Relaxed surfaces of Al2Te3 (P-3m1)

Miller indices refer to the conventional cell with roughly a = 12.7 Å, c = 7.2 Å. A slab's termination, or an adsorbate's site, needn't be the most stable one. Unless it was free, the lattice is the bulk crystal's, which may come from another functional.

A (0001) slab (24 Al and 36 Te atoms), relaxed in r2SCAN+rVV10:
60
Lattice="12.5059 0 0 -6.2529 10.8304 0 0 0 25.96" pbc="T T F"
Te 0 4.86 7.116
Te -2.044 8.4 7.116
Te 2.044 8.4 7.116
Te 2.306 1.331 7.694
Te 6.253 1.296 7.715
Te 10.2 1.331 7.694
Te 4.248 4.767 7.715
Te 8.257 4.767 7.715
Te 6.253 8.167 7.694
Al 0 2.505 8.288
Al -4.084 9.578 8.288
Al 4.084 9.578 8.288
Al -2.1 6.008 8.372
Al 2.1 6.008 8.372
Al 0 9.645 8.372
Al 6.253 1.193 10.283
Al 4.16 4.819 10.283
Al 8.346 4.819 10.283
Al 2.181 1.259 10.366
Al 10.325 1.259 10.366
Al 6.253 8.312 10.366
Te -2.008 6.061 10.941
Te 2.008 6.061 10.941
Te 0 9.539 10.941
Te 0 2.655 10.963
Te -3.954 9.503 10.963
Te 3.954 9.503 10.963
Te 4.214 2.433 11.544
Te 8.292 2.433 11.544
Te 6.253 5.965 11.544
Te 0 4.866 14.416
Te -2.039 8.398 14.416
Te 2.039 8.398 14.416
Te 2.299 1.327 14.997
Te 6.253 1.291 15.019
Te 10.207 1.327 14.997
Te 4.245 4.769 15.019
Te 8.261 4.769 15.019
Te 6.253 8.176 14.997
Al 0 2.518 15.594
Al -4.072 9.571 15.594
Al 4.072 9.571 15.594
Al -2.093 6.012 15.677
Al 2.093 6.012 15.677
Al 0 9.637 15.677
Al 6.253 1.185 17.588
Al 4.153 4.823 17.588
Al 8.353 4.823 17.588
Al 2.169 1.252 17.672
Al 10.337 1.252 17.672
Al 6.253 8.326 17.672
Te -2.004 6.063 18.245
Te 2.004 6.063 18.245
Te 0 9.535 18.245
Te 0 2.663 18.266
Te -3.947 9.499 18.266
Te 3.947 9.499 18.266
Te 4.209 2.43 18.844
Te 8.297 2.43 18.844
Te 6.253 5.97 18.844
